Relaxed crystal structures

Y2Pt8B (Amm2), relaxed in r2SCAN:
{"group": "Amm2", "cell": {"a": 4.253, "b": 16.717, "c": 5.305}, "sites": [["Y", "4d", 0, 0.1189, 0], ["Pt", "2a", 0, 0, 0.4446], ["Pt", "2b", 0.5, 0, 0.8511], ["Pt", "4d", 0, 0.1976, 0.4974], ["Pt", "4e", 0.5, 0.1037, 0.4547], ["Pt", "4e", 0.5, 0.2434, 0.759], ["B", "2b", 0.5, 0, 0.2345]]}

Nd2Pt8Si (Amm2), relaxed in r2SCAN:
{"group": "Amm2", "cell": {"a": 4.267, "b": 17.563, "c": 5.414}, "sites": [["Nd", "4d", 0, 0.123, 0], ["Pt", "2a", 0, 0, 0.4889], ["Pt", "2b", 0.5, 0, 0.8507], ["Pt", "4d", 0, 0.201, 0.5023], ["Pt", "4e", 0.5, 0.1109, 0.4959], ["Pt", "4e", 0.5, 0.2492, 0.7547], ["Si", "2b", 0.5, 0, 0.2662]]}

Pt8In2As (P4/mmm), relaxed in r2SCAN:
{"group": "P4/mmm", "cell": {"a": 4.008, "c": 11.182}, "sites": [["Pt", "2e", 0, 0.5, 0.5], ["Pt", "2g", 0, 0, 0.3206], ["Pt", "4i", 0, 0.5, 0.1373], ["In", "2h", 0.5, 0.5, 0.3194], ["As", "1a", 0, 0, 0]]}

DyPt8P2 (C2/m), relaxed in r2SCAN:
{"group": "C2/m", "cell": {"a": 11.897, "b": 4.015, "c": 9.368, "beta": 127.23}, "sites": [["Dy", "2a", 0, 0, 0], ["Pt", "4i", 0.0238, 0, 0.3695], ["Pt", "4i", 0.2807, 0, 0.9164], ["Pt", "4i", 0.3226, 0, 0.6542], ["Pt", "4i", 0.3329, 0, 0.3464], ["P", "4i", 0.4422, 0, 0.2102]]}

ScPt8P2 (C2/m), relaxed in r2SCAN:
{"group": "C2/m", "cell": {"a": 11.789, "b": 3.924, "c": 9.501, "beta": 126.54}, "sites": [["Sc", "2a", 0, 0, 0], ["Pt", "4i", 0.0194, 0, 0.3684], ["Pt", "4i", 0.3002, 0, 0.922], ["Pt", "4i", 0.3197, 0, 0.6454], ["Pt", "4i", 0.3333, 0, 0.3442], ["P", "4i", 0.4425, 0, 0.2074]]}

Pt8Si2B (C2/m), relaxed in r2SCAN:
{"group": "C2/m", "cell": {"a": 12.258, "b": 4.019, "c": 6.877, "beta": 100.49}, "sites": [["Pt", "4i", 0.0491, 0, 0.6866], ["Pt", "4i", 0.1824, 0, 0.0611], ["Pt", "4i", 0.3218, 0, 0.4394], ["Pt", "4i", 0.4425, 0, 0.8167], ["Si", "4i", 0.2452, 0, 0.7415], ["B", "2a", 0, 0, 0]]}

Tc2PdPt8 (C2/m), relaxed in r2SCAN:
{"group": "C2/m", "cell": {"a": 14.153, "b": 3.871, "c": 6.231, "beta": 104.82}, "sites": [["Tc", "4i", 0.2694, 0, 0.3769], ["Pd", "2a", 0, 0, 0], ["Pt", "4i", 0.0945, 0, 0.4631], ["Pt", "4i", 0.1849, 0, 0.9188], ["Pt", "4i", 0.3606, 0, 0.8031], ["Pt", "4i", 0.4492, 0, 0.2681]]}

Ce2Pt8P (Amm2), relaxed in r2SCAN:
{"group": "Amm2", "cell": {"a": 4.271, "b": 17.462, "c": 5.421}, "sites": [["Ce", "4d", 0, 0.1246, 0], ["Pt", "2a", 0, 0, 0.4902], ["Pt", "2b", 0.5, 0, 0.8639], ["Pt", "4d", 0, 0.2006, 0.5023], ["Pt", "4e", 0.5, 0.1096, 0.4952], ["Pt", "4e", 0.5, 0.247, 0.7592], ["P", "2b", 0.5, 0, 0.2721]]}

Ce2Pt8B (Amm2), relaxed in r2SCAN:
{"group": "Amm2", "cell": {"a": 4.257, "b": 17.03, "c": 5.344}, "sites": [["Ce", "4d", 0, 0.1203, 0], ["Pt", "2a", 0, 0, 0.457], ["Pt", "2b", 0.5, 0, 0.869], ["Pt", "4d", 0, 0.1978, 0.5], ["Pt", "4e", 0.5, 0.1037, 0.4704], ["Pt", "4e", 0.5, 0.2524, 0.2523], ["B", "2b", 0.5, 0, 0.2581]]}

Sr2Pt8P (Amm2), relaxed in r2SCAN:
{"group": "Amm2", "cell": {"a": 4.245, "b": 17.716, "c": 5.446}, "sites": [["Sr", "4d", 0, 0.1213, 0], ["Pt", "2a", 0, 0, 0.488], ["Pt", "2b", 0.5, 0, 0.868], ["Pt", "4d", 0, 0.2007, 0.4999], ["Pt", "4e", 0.5, 0.1094, 0.4955], ["Pt", "4e", 0.5, 0.2487, 0.7529], ["P", "2b", 0.5, 0, 0.2755]]}

Ca2Pt8Si (Amm2), relaxed in r2SCAN:
{"group": "Amm2", "cell": {"a": 4.231, "b": 17.446, "c": 5.41}, "sites": [["Ca", "4d", 0, 0.1209, 0], ["Pt", "2a", 0, 0, 0.4911], ["Pt", "2b", 0.5, 0, 0.8518], ["Pt", "4d", 0, 0.2008, 0.503], ["Pt", "4e", 0.5, 0.1106, 0.4983], ["Pt", "4e", 0.5, 0.2495, 0.2523], ["Si", "2b", 0.5, 0, 0.2635]]}

Pt8In2P (P4/mmm), relaxed in r2SCAN:
{"group": "P4/mmm", "cell": {"a": 3.97, "c": 11.106}, "sites": [["Pt", "2e", 0, 0.5, 0.5], ["Pt", "2g", 0, 0, 0.3169], ["Pt", "4i", 0, 0.5, 0.1281], ["In", "2h", 0.5, 0.5, 0.316], ["P", "1a", 0, 0, 0]]}

PrPt8P2 (C2/m), relaxed in r2SCAN:
{"group": "C2/m", "cell": {"a": 11.997, "b": 4.078, "c": 9.351, "beta": 127.69}, "sites": [["Pr", "2a", 0, 0, 0], ["Pt", "4i", 0.0263, 0, 0.3712], ["Pt", "4i", 0.2713, 0, 0.9128], ["Pt", "4i", 0.3226, 0, 0.6537], ["Pt", "4i", 0.333, 0, 0.348], ["P", "4i", 0.4414, 0, 0.2124]]}
